Relaxed structures from a DFT study of Ti substituting for Rh at the Σ3 (112)[1-10] symmetric tilt grain boundary in CsCl-type RhAl

They can include metastable forms and reference structures, such as a clean host or a free molecule. Learned potentials proposed many of the starting structures, and made any amorphous part.

A periodic cell (Al96Rh95Ti, net moment 1.6 μB), relaxed in r2SCAN with the first 24 atoms held:
192
Lattice="8.4246 5.159 0 -8.4246 5.159 0 0 0 29.5467" pbc="T T T"
Rh -2.107 2.631 0
Rh 2.106 2.631 0
Al -6.319 5.204 0
Al -2.106 5.204 0
Al 2.106 5.204 0
Al 6.318 5.204 0
Rh -2.106 7.79 0
Rh 2.106 7.79 0
Al 0 1.769 1.339
Al -4.212 6.928 1.339
Al 0 6.928 1.339
Al 4.212 6.928 1.339
Rh -4.213 4.329 1.374
Rh 0 4.329 1.374
Rh 4.213 4.329 1.374
Rh 0 9.488 1.374
Al 0 1.769 28.207
Rh -4.213 4.329 28.173
Rh 0 4.329 28.173
Rh 4.213 4.329 28.173
Al -4.212 6.928 28.207
Al 0 6.928 28.207
Al 4.212 6.928 28.207
Rh 0 9.488 28.173
Al -2.105 3.462 2.478
Al 2.107 3.462 2.478
Rh -6.317 6.055 2.507
Rh -2.105 6.056 2.506
Rh 2.107 6.055 2.507
Rh 6.32 6.055 2.507
Al -2.105 8.621 2.478
Al 2.107 8.62 2.478
Al 0.002 0.02 3.723
Al -4.21 5.179 3.723
Al 0.002 5.179 3.723
Al 4.215 5.179 3.723
Rh -4.211 2.593 3.771
Rh 0.002 2.593 3.771
Rh 4.213 2.593 3.771
Rh 0.002 7.752 3.771
Al -2.103 1.731 4.938
Al 2.109 1.73 4.94
Rh -6.316 4.314 4.948
Rh -2.103 4.316 4.947
Rh 2.109 4.314 4.948
Rh 6.322 4.314 4.948
Al -2.103 6.887 4.935
Al 2.109 6.888 4.94
Rh 0.004 0.865 6.169
Al -4.209 3.452 6.168
Al 0.005 3.453 6.168
Al 4.215 3.45 6.165
Rh -4.209 6.023 6.17
Rh 0.005 6.023 6.171
Rh 4.217 6.025 6.168
Al 0.006 8.609 6.164
Rh -2.101 2.592 7.371
Rh 2.111 2.584 7.378
Al -6.311 5.163 7.377
Al -2.101 5.165 7.381
Al 2.11 5.163 7.377
Al 6.324 5.17 7.379
Rh -2.101 7.74 7.369
Rh 2.112 7.744 7.378
Al 0 1.721 8.588
Rh -4.205 4.304 8.591
Rh 0.006 4.303 8.592
Rh 4.213 4.3 8.577
Al -4.201 6.879 8.599
Al 0.002 6.879 8.599
Al 4.225 6.88 8.588
Rh 0.011 9.46 8.577
Al -2.099 3.438 9.815
Al 2.12 3.432 9.825
Rh -6.298 6.016 9.801
Rh -2.099 6.011 9.812
Rh 2.101 6.016 9.801
Rh 6.325 6.01 9.81
Al -2.098 8.59 9.777
Al 2.107 8.591 9.825
Rh -4.217 2.582 10.993
Rh 0.02 2.58 10.993
Al -8.353 5.166 10.984
Al -4.212 5.155 11.043
Al 0.014 5.154 11.043
Al 4.157 5.167 10.987
Rh -0.012 7.747 11.013
Rh -4.182 7.75 11.014
Al 2.107 1.689 12.298
Al -2.1 1.811 12.259
Rh -6.308 4.261 12.265
Rh -2.098 4.287 12.257
Rh 2.111 4.259 12.265
Ti 6.328 4.351 12.331
Al -2.097 6.834 12.307
Al 2.121 6.848 12.297
Rh -0.044 0.787 13.373
Al -4.209 3.374 13.441
Al 0.011 3.372 13.441
Rh 4.269 5.949 13.374
Rh -4.216 5.965 13.409
Rh 0.021 5.964 13.409
Al 4.15 3.335 13.497
Al 0.079 8.492 13.495
Rh -2.098 2.536 14.777
Rh 2.103 2.522 14.801
Al -6.312 5.113 14.779
Al -2.096 5.113 14.78
Al 2.119 5.113 14.78
Rh -2.097 7.691 14.789
Rh 2.128 7.681 14.801
Al 6.326 5.113 14.917
Al -4.204 3.393 16.119
Al 0.007 3.392 16.119
Al 4.224 3.386 16.146
Al 0.004 8.545 16.145
Rh 0.016 0.83 16.151
Rh -4.195 5.991 16.164
Rh 0 5.99 16.164
Rh 4.213 5.989 16.152
Al -2.099 1.699 17.268
Al 2.117 1.697 17.27
Rh -6.31 4.264 17.297
Rh -2.099 4.257 17.292
Rh 2.112 4.264 17.297
Rh 6.326 4.263 17.326
Al -2.098 6.851 17.277
Al 2.11 6.856 17.27
Al -4.206 5.141 18.512
Al 0.007 5.141 18.512
Al 4.214 5.146 18.515
Al 0.012 10.306 18.514
Rh 0.007 2.569 18.558
Rh -4.205 7.727 18.568
Rh 0.006 7.728 18.568
Rh 4.219 7.728 18.558
Al -2.1 3.431 19.729
Al 2.111 3.434 19.73
Rh -6.312 6.009 19.739
Rh -2.1 6.004 19.74
Rh 2.112 6.009 19.74
Rh 6.324 6.01 19.743
Al -2.1 8.588 19.745
Al 2.113 8.593 19.73
Al 0.005 1.714 20.957
Rh -4.207 4.299 20.96
Rh 0.005 4.299 20.96
Rh 4.217 4.3 20.962
Al -4.207 6.871 20.962
Al 0.005 6.871 20.961
Al 4.218 6.873 20.958
Rh 0.006 9.459 20.961
Rh -2.102 2.581 22.17
Rh 2.11 2.579 22.169
Al -6.314 5.159 22.169
Al -2.102 5.158 22.17
Al 2.11 5.159 22.169
Al 6.323 5.16 22.171
Rh -2.102 7.738 22.173
Rh 2.111 7.739 22.169
Rh 0.004 0.86 23.378
Al -4.209 3.447 23.379
Al 0.003 3.446 23.379
Al 4.215 3.447 23.38
Rh -4.209 6.019 23.379
Rh 0.004 6.019 23.379
Rh 4.215 6.019 23.378
Al 0.004 8.606 23.38
Al -2.104 1.726 24.608
Al 2.108 1.726 24.608
Rh -6.316 4.31 24.598
Rh -2.104 4.31 24.599
Rh 2.108 4.31 24.598
Rh 6.321 4.31 24.599
Al -2.104 6.885 24.61
Al 2.109 6.885 24.608
Al 0.002 0.018 25.824
Rh -4.211 2.591 25.775
Rh 0.001 2.591 25.775
Rh 4.214 2.591 25.775
Al -4.21 5.176 25.824
Al 0.002 5.176 25.824
Al 4.214 5.176 25.824
Rh 0.002 7.75 25.776
Rh -6.318 6.054 27.039
Rh -2.105 6.054 27.04
Rh 2.107 6.053 27.039
Rh 6.319 6.054 27.039
Al -2.106 3.46 27.069
Al 2.107 3.46 27.069
Al -2.105 8.62 27.069
Al 2.107 8.619 27.069

A slab (Al96Rh95Ti), relaxed in r2SCAN with the first 24 atoms held:
192
Lattice="8.4246 5.159 0 -8.4246 5.159 0 0 0 41.01" pbc="T T F"
Rh -4.213 4.344 18.525
Rh 0 4.344 18.525
Rh 4.213 4.344 18.525
Rh 0 9.503 18.525
Al 0 1.785 18.557
Al -4.212 6.944 18.557
Al 0 6.944 18.557
Al 4.212 6.944 18.557
Rh -2.107 2.648 19.896
Rh 2.106 2.648 19.896
Al -6.319 5.22 19.896
Al -2.106 5.22 19.896
Al 2.106 5.22 19.896
Al 6.318 5.22 19.896
Rh -2.106 7.807 19.896
Rh 2.106 7.807 19.896
Al 0 1.784 21.236
Al -4.212 6.943 21.236
Al 0 6.943 21.236
Al 4.212 6.943 21.236
Rh -4.213 4.344 21.27
Rh 0 4.344 21.27
Rh 4.213 4.344 21.27
Rh 0 9.503 21.27
Al 0.001 3.414 6.514
Al -0.016 8.573 6.514
Rh -0.027 0.827 6.603
Al 4.206 3.458 6.589
Al -4.219 3.621 6.56
Rh 0.015 5.985 6.603
Rh -4.218 6.073 6.588
Al 2.083 1.668 7.531
Al -2.095 6.827 7.531
Al -2.129 1.643 7.556
Rh -6.325 4.207 7.643
Rh -2.114 4.207 7.644
Al 2.115 6.802 7.558
Rh 2.12 4.238 7.676
Rh 6.291 4.238 7.677
Al 4.206 5.175 8.763
Rh 4.205 7.692 8.847
Rh -0.01 2.564 8.926
Al -0.009 5.148 8.867
Al -4.22 5.172 8.867
Rh -4.219 7.732 8.937
Rh -0.004 7.723 8.926
Al -0.005 10.307 8.867
Al -2.121 3.435 10.036
Al 2.108 8.594 10.037
Al 2.101 3.435 10.052
Rh -6.326 6.017 10.098
Rh -2.111 6.017 10.097
Rh 2.115 6.016 10.096
Rh 6.297 6.017 10.095
Al -2.114 8.594 10.053
Al -0.013 1.718 11.296
Rh -4.218 4.301 11.304
Rh -0.004 4.301 11.305
Rh 4.206 4.302 11.303
Al -4.218 6.88 11.305
Al 0.001 6.877 11.296
Al 4.207 6.882 11.28
Rh -0.009 9.461 11.305
Rh -2.114 2.599 12.515
Rh 2.099 2.594 12.521
Al -6.324 5.171 12.502
Al -2.11 5.171 12.502
Al 2.104 5.17 12.501
Al 6.31 5.17 12.501
Rh -2.109 7.753 12.522
Rh 2.104 7.758 12.515
Rh -0.006 0.874 13.722
Al -4.216 3.461 13.721
Al -0.005 3.46 13.721
Al 4.209 3.463 13.717
Rh -4.216 6.034 13.727
Rh -0.002 6.032 13.722
Rh 4.208 6.035 13.718
Al -0.003 8.618 13.721
Al -2.11 1.742 14.947
Al 2.103 1.742 14.949
Rh -6.322 4.327 14.943
Rh -2.109 4.327 14.943
Rh 2.104 4.327 14.943
Rh 6.315 4.328 14.944
Al -2.109 6.901 14.949
Al 2.104 6.901 14.946
Rh -4.214 2.606 16.122
Rh -0.003 2.606 16.123
Rh 4.21 2.607 16.124
Rh -0.002 7.764 16.123
Al -0.003 0.032 16.169
Al -4.215 5.191 16.17
Al -0.002 5.191 16.169
Al 4.21 5.192 16.167
Al -2.107 3.475 17.414
Al 2.106 3.475 17.413
Rh -6.32 6.068 17.386
Rh -2.107 6.068 17.387
Rh 2.105 6.068 17.387
Rh 6.317 6.068 17.387
Al -2.107 8.634 17.413
Al 2.105 8.634 17.413
Al -2.107 3.476 22.378
Al 2.105 3.475 22.377
Rh -6.32 6.068 22.407
Rh -2.107 6.068 22.407
Rh 2.105 6.069 22.406
Rh 6.317 6.069 22.406
Al -2.107 8.634 22.377
Al 2.105 8.635 22.378
Al -0.002 0.034 23.625
Al -4.215 5.192 23.626
Al -0.003 5.192 23.625
Al 4.21 5.192 23.623
Rh -4.215 2.608 23.671
Rh -0.002 2.608 23.672
Rh 4.21 2.606 23.671
Rh -0.002 7.766 23.672
Al -2.108 1.743 24.84
Al 2.103 1.741 24.841
Al -2.11 6.9 24.841
Al 2.102 6.902 24.841
Rh -6.322 4.326 24.854
Rh -2.109 4.326 24.854
Rh 2.102 4.327 24.851
Rh 6.316 4.327 24.851
Rh -0.004 0.879 26.075
Al -4.217 3.464 26.076
Al -0.003 3.464 26.076
Al 4.208 3.46 26.066
Rh -4.217 6.035 26.077
Rh -0.005 6.038 26.074
Rh 4.208 6.039 26.068
Al -0.005 8.623 26.077
Rh -2.11 2.596 27.283
Rh 2.101 2.594 27.281
Al -6.324 5.174 27.285
Al -2.111 5.175 27.285
Al 2.099 5.174 27.277
Al 6.315 5.174 27.276
Rh -2.112 7.753 27.28
Rh 2.099 7.755 27.284
Al -0.003 1.734 28.515
Rh -4.219 4.313 28.503
Rh -0.004 4.318 28.496
Rh 4.206 4.312 28.474
Al -4.219 6.888 28.516
Al -0.01 6.893 28.515
Al 4.206 6.89 28.501
Rh -0.008 9.478 28.496
Al -2.109 3.442 29.718
Al 2.099 3.438 29.719
Rh -6.329 6.018 29.712
Rh -2.11 6.019 29.712
Rh 2.097 6.019 29.699
Rh 6.312 6.019 29.698
Al -2.114 8.597 29.719
Al 2.095 8.601 29.718
Rh -0.003 2.591 30.919
Rh 4.204 2.586 30.909
Al 4.204 5.133 30.91
Rh -0.014 7.75 30.92
Rh 4.203 7.722 30.918
Al -4.22 5.162 30.971
Al -0.002 5.16 30.983
Al 8.41 5.161 30.984
Al -2.101 1.695 32.123
Rh -6.342 4.267 32.117
Rh -2.101 4.267 32.116
Rh 2.123 4.291 32.113
Rh 6.283 4.291 32.111
Al 2.084 6.853 32.125
Al 2.096 1.71 32.158
Al -2.114 6.869 32.158
Rh -4.222 5.967 33.345
Rh -0.026 0.806 33.365
Al -4.221 3.487 33.389
Rh 0.006 5.963 33.366
Rh 4.204 5.951 33.361
Al -0.001 3.399 33.525
Al 4.204 3.381 33.54
Al -0.015 8.559 33.526
Rh 2.091 2.519 34.439
Rh -2.108 7.676 34.438
Rh -2.206 2.474 34.472
Al -6.317 5.109 34.538
Al -2.129 5.109 34.539
Al 2.042 5.071 34.541
Al 6.364 5.069 34.541
Rh 2.19 7.634 34.472
Ti 4.207 6.98 35.578

A slab (Al96Rh95Ti), relaxed in r2SCAN with the first 24 atoms held:
192
Lattice="8.4246 5.159 0 -8.4246 5.159 0 0 0 41.01" pbc="T T F"
Rh -4.213 4.344 18.525
Rh 0 4.344 18.525
Rh 4.213 4.344 18.525
Rh 0 9.503 18.525
Al 0 1.785 18.557
Al -4.212 6.944 18.557
Al 0 6.944 18.557
Al 4.212 6.944 18.557
Rh -2.107 2.648 19.896
Rh 2.106 2.648 19.896
Al -6.319 5.22 19.896
Al -2.106 5.22 19.896
Al 2.106 5.22 19.896
Al 6.318 5.22 19.896
Rh -2.106 7.807 19.896
Rh 2.106 7.807 19.896
Al 0 1.784 21.236
Al -4.212 6.943 21.236
Al 0 6.943 21.236
Al 4.212 6.943 21.236
Rh -4.213 4.344 21.27
Rh 0 4.344 21.27
Rh 4.213 4.344 21.27
Rh 0 9.503 21.27
Al -4.217 3.419 6.513
Al -0.005 3.419 6.513
Al 4.208 3.419 6.513
Al -0.005 8.578 6.513
Rh -0.005 0.829 6.587
Rh -4.217 5.988 6.587
Rh -0.005 5.988 6.587
Rh 4.208 5.988 6.587
Al -2.112 1.671 7.526
Al 2.101 1.671 7.526
Al -2.112 6.83 7.526
Al 2.101 6.83 7.526
Rh -6.323 4.227 7.651
Rh -2.111 4.227 7.651
Rh 2.101 4.227 7.651
Rh 6.314 4.227 7.651
Rh -0.007 2.565 8.915
Al -4.219 5.15 8.857
Al -0.006 5.15 8.858
Al 4.206 5.15 8.857
Rh -4.219 7.724 8.915
Rh -0.007 7.724 8.915
Rh 4.206 7.724 8.915
Al -0.006 10.309 8.857
Al -2.112 3.437 10.038
Al 2.1 3.437 10.038
Al -2.112 8.596 10.038
Al 2.1 8.596 10.038
Rh -6.325 6.02 10.101
Rh -2.112 6.02 10.101
Rh 2.1 6.02 10.101
Rh 6.312 6.02 10.101
Al -0.005 1.719 11.294
Rh -4.218 4.298 11.304
Rh -0.006 4.298 11.304
Rh 4.206 4.298 11.304
Al -4.218 6.878 11.294
Al -0.005 6.878 11.294
Al 4.207 6.878 11.294
Rh -0.006 9.457 11.304
Rh -2.111 2.597 12.522
Rh 2.101 2.597 12.522
Al -6.323 5.169 12.501
Al -2.111 5.169 12.501
Al 2.101 5.169 12.501
Al 6.314 5.169 12.501
Rh -2.111 7.756 12.522
Rh 2.101 7.756 12.522
Rh -0.004 0.872 13.721
Al -4.216 3.459 13.721
Al -0.004 3.459 13.721
Al 4.208 3.459 13.721
Rh -4.216 6.031 13.721
Rh -0.004 6.031 13.721
Rh 4.208 6.031 13.721
Al -0.004 8.618 13.721
Al -2.109 1.741 14.947
Al 2.103 1.741 14.947
Rh -6.321 4.327 14.945
Rh -2.109 4.327 14.945
Rh 2.103 4.327 14.945
Rh 6.315 4.327 14.945
Al -2.109 6.9 14.947
Al 2.103 6.9 14.947
Rh -4.214 2.605 16.123
Rh -0.002 2.605 16.123
Rh 4.21 2.605 16.123
Rh -0.002 7.764 16.123
Al -0.002 0.032 16.169
Al -4.214 5.191 16.169
Al -0.002 5.191 16.169
Al 4.21 5.191 16.169
Al -2.107 3.475 17.413
Al 2.105 3.475 17.413
Rh -6.319 6.068 17.387
Rh -2.107 6.068 17.387
Rh 2.105 6.068 17.387
Rh 6.317 6.068 17.387
Al -2.107 8.634 17.413
Al 2.105 8.634 17.413
Al -2.107 3.475 22.377
Al 2.105 3.475 22.377
Rh -6.32 6.069 22.407
Rh -2.108 6.069 22.406
Rh 2.105 6.068 22.407
Rh 6.317 6.068 22.407
Al -2.107 8.634 22.377
Al 2.105 8.634 22.377
Al -0.002 0.033 23.624
Al -4.215 5.192 23.625
Al -0.003 5.192 23.624
Al 4.21 5.192 23.625
Rh -4.215 2.607 23.673
Rh -0.003 2.607 23.672
Rh 4.21 2.608 23.671
Rh -0.002 7.766 23.671
Al -2.11 1.742 24.842
Al 2.103 1.742 24.84
Al -2.11 6.901 24.84
Al 2.103 6.901 24.842
Rh -6.322 4.325 24.852
Rh -2.11 4.325 24.852
Rh 2.103 4.325 24.852
Rh 6.315 4.326 24.852
Rh -0.005 0.877 26.072
Al -4.217 3.464 26.075
Al -0.004 3.462 26.074
Al 4.208 3.463 26.075
Rh -4.217 6.039 26.072
Rh -0.005 6.037 26.072
Rh 4.208 6.036 26.076
Al -0.005 8.621 26.074
Rh -2.11 2.594 27.283
Rh 2.101 2.595 27.282
Al -6.323 5.172 27.277
Al -2.113 5.173 27.277
Al 2.101 5.173 27.281
Al 6.312 5.174 27.282
Rh -2.113 7.754 27.282
Rh 2.099 7.753 27.283
Al -0.008 1.727 28.503
Rh -4.219 4.318 28.488
Rh -0.006 4.314 28.493
Rh 4.205 4.312 28.501
Al -4.219 6.892 28.518
Al -0.006 6.886 28.503
Al 4.205 6.891 28.508
Rh -0.008 9.473 28.492
Al -2.118 3.449 29.725
Al 2.106 3.438 29.718
Rh -6.326 6.016 29.694
Rh -2.114 6.016 29.694
Rh 2.1 6.017 29.707
Rh 6.309 6.017 29.706
Al -2.12 8.597 29.718
Al 2.102 8.608 29.726
Rh -4.221 2.599 30.9
Rh -0.018 2.578 30.9
Rh 0.001 7.737 30.9
Al -0.016 5.146 30.97
Al -4.221 5.171 30.996
Al 4.204 5.152 30.961
Rh -4.22 7.719 30.953
Al -0.002 10.306 30.969
Al -2.118 1.723 32.134
Al 2.065 1.698 32.1
Rh -6.299 4.315 32.134
Rh -2.146 4.315 32.133
Rh 2.08 4.269 32.116
Rh 6.327 4.269 32.115
Al -2.082 6.856 32.099
Al 2.1 6.882 32.135
Rh 4.203 5.968 33.32
Rh -0.044 0.78 33.359
Al -4.222 3.319 33.442
Al 0.011 3.338 33.443
Rh 0.027 5.939 33.36
Al -0.029 8.497 33.446
Al 4.201 3.55 33.496
Ti -4.221 6.074 33.761
Rh 2.192 2.346 34.399
Rh -2.114 2.541 34.43
Rh -2.212 7.505 34.397
Rh 2.095 7.701 34.43
Al 2.132 5.153 34.494
Al 6.276 5.152 34.493
Al -6.62 5.001 34.672
Al -1.823 4.999 34.669

A slab (Al96Rh95Ti), relaxed in r2SCAN with the first 24 atoms held:
192
Lattice="8.4246 5.159 0 -8.4246 5.159 0 0 0 41.01" pbc="T T F"
Rh -4.213 4.344 18.525
Rh 0 4.344 18.525
Rh 4.213 4.344 18.525
Rh 0 9.503 18.525
Al 0 1.785 18.557
Al -4.212 6.944 18.557
Al 0 6.944 18.557
Al 4.212 6.944 18.557
Rh -2.107 2.648 19.896
Rh 2.106 2.648 19.896
Al -6.319 5.22 19.896
Al -2.106 5.22 19.896
Al 2.106 5.22 19.896
Al 6.318 5.22 19.896
Rh -2.106 7.807 19.896
Rh 2.106 7.807 19.896
Al 0 1.784 21.236
Al -4.212 6.943 21.236
Al 0 6.943 21.236
Al 4.212 6.943 21.236
Rh -4.213 4.344 21.27
Rh 0 4.344 21.27
Rh 4.213 4.344 21.27
Rh 0 9.503 21.27
Ti 4.186 5.763 6.288
Al 4.214 3.136 6.428
Al -4.215 3.381 6.436
Al 0.057 3.468 6.52
Al -0.07 8.626 6.52
Rh -0.023 0.858 6.59
Rh -4.217 5.884 6.603
Rh 0.014 6.016 6.591
Al 2.098 1.67 7.504
Al -2.107 6.825 7.509
Al -2.057 1.74 7.588
Rh 2.255 4.334 7.587
Rh 6.164 4.332 7.592
Al 2.035 6.904 7.605
Rh -6.337 4.231 7.656
Rh -2.1 4.229 7.658
Al 0.006 5.158 8.845
Al 8.404 5.159 8.845
Rh 0.031 2.593 8.912
Al -4.219 5.127 8.874
Al 4.207 5.146 8.944
Rh -4.22 7.725 8.9
Rh 4.205 7.674 8.872
Rh -0.047 7.754 8.915
Al -2.113 3.446 10.034
Al 2.113 3.451 10.025
Al -2.128 8.611 10.027
Al 2.1 8.607 10.035
Rh -6.322 6.03 10.092
Rh -2.115 6.031 10.093
Rh 2.088 6.024 10.107
Rh 6.323 6.026 10.106
Al 0.002 1.73 11.295
Rh -4.217 4.301 11.3
Rh -0.002 4.309 11.298
Rh 4.206 4.3 11.326
Al -4.219 6.88 11.29
Al -0.013 6.888 11.296
Al 4.207 6.891 11.292
Rh -0.01 9.468 11.298
Rh -2.11 2.603 12.513
Rh 2.101 2.602 12.52
Al -6.325 5.176 12.497
Al -2.11 5.176 12.498
Al 2.097 5.175 12.509
Al 6.317 5.176 12.509
Rh -2.113 7.761 12.521
Rh 2.1 7.761 12.513
Rh -0.003 0.877 13.72
Al -4.216 3.463 13.721
Al -0.004 3.464 13.719
Al 4.208 3.459 13.733
Rh -4.217 6.035 13.72
Rh -0.006 6.036 13.72
Rh 4.208 6.038 13.721
Al -0.005 8.623 13.719
Al -2.109 1.745 14.947
Al 2.103 1.744 14.948
Rh -6.321 4.329 14.941
Rh -2.11 4.329 14.941
Rh 2.103 4.331 14.945
Rh 6.315 4.331 14.945
Al -2.11 6.903 14.948
Al 2.102 6.904 14.947
Rh -4.215 2.607 16.122
Rh -0.002 2.608 16.122
Rh 4.21 2.607 16.125
Rh -0.002 7.767 16.122
Al -0.002 0.034 16.169
Al -4.215 5.192 16.168
Al -0.003 5.193 16.169
Al 4.21 5.194 16.17
Al -2.107 3.476 17.413
Al 2.105 3.476 17.414
Rh -6.32 6.069 17.386
Rh -2.107 6.069 17.386
Rh 2.105 6.069 17.387
Rh 6.318 6.069 17.387
Al -2.106 8.635 17.414
Al 2.105 8.635 17.413
Al -2.107 3.475 22.377
Al 2.105 3.474 22.377
Rh -6.32 6.068 22.407
Rh -2.107 6.068 22.407
Rh 2.105 6.068 22.407
Rh 6.317 6.068 22.407
Al -2.107 8.633 22.377
Al 2.105 8.633 22.377
Al -0.002 0.032 23.625
Al -4.215 5.191 23.625
Al -0.002 5.191 23.625
Al 4.21 5.191 23.625
Rh -4.214 2.606 23.671
Rh -0.002 2.606 23.671
Rh 4.21 2.606 23.671
Rh -0.002 7.765 23.671
Al -2.109 1.74 24.841
Al 2.103 1.74 24.841
Al -2.109 6.899 24.841
Al 2.103 6.899 24.841
Rh -6.321 4.324 24.852
Rh -2.109 4.324 24.851
Rh 2.103 4.324 24.851
Rh 6.315 4.324 24.851
Rh -0.004 0.876 26.071
Al -4.216 3.461 26.075
Al -0.004 3.461 26.075
Al 4.208 3.461 26.075
Rh -4.217 6.035 26.071
Rh -0.004 6.035 26.071
Rh 4.208 6.035 26.071
Al -0.004 8.62 26.075
Rh -2.111 2.591 27.281
Rh 2.101 2.591 27.281
Al -6.324 5.172 27.282
Al -2.111 5.171 27.282
Al 2.101 5.171 27.282
Al 6.313 5.172 27.282
Rh -2.111 7.75 27.281
Rh 2.101 7.75 27.281
Al -0.006 1.726 28.51
Rh -4.219 4.314 28.489
Rh -0.007 4.314 28.489
Rh 4.206 4.314 28.489
Al -4.218 6.885 28.51
Al -0.006 6.885 28.51
Al 4.206 6.885 28.51
Rh -0.006 9.473 28.489
Al -2.113 3.435 29.714
Al 2.099 3.436 29.714
Rh -6.325 6.015 29.703
Rh -2.113 6.015 29.703
Rh 2.099 6.015 29.703
Rh 6.311 6.015 29.703
Al -2.113 8.594 29.714
Al 2.099 8.594 29.714
Rh -0.008 2.578 30.907
Rh 4.205 2.578 30.907
Rh -0.008 7.737 30.907
Rh 4.205 7.737 30.907
Al -4.22 5.155 30.972
Al -0.008 5.155 30.972
Al 4.205 5.155 30.972
Al 8.417 5.155 30.972
Rh -6.326 4.282 32.093
Rh -2.114 4.282 32.093
Rh 2.098 4.282 32.093
Rh 6.311 4.282 32.093
Al -2.114 1.708 32.151
Al 2.099 1.708 32.151
Al -2.114 6.867 32.151
Al 2.099 6.867 32.151
Rh -0.006 0.786 33.358
Rh -4.218 5.945 33.358
Rh -0.006 5.945 33.358
Rh 4.207 5.945 33.358
Al -4.219 3.389 33.482
Al -0.007 3.389 33.482
Al 4.206 3.389 33.482
Al -0.007 8.548 33.482
Rh -2.112 2.548 34.421
Rh 2.1 2.548 34.421
Rh -2.112 7.707 34.421
Rh 2.1 7.707 34.421
Al -6.324 5.137 34.495
Al -2.112 5.137 34.495
Al 2.101 5.137 34.495
Al 6.313 5.137 34.495
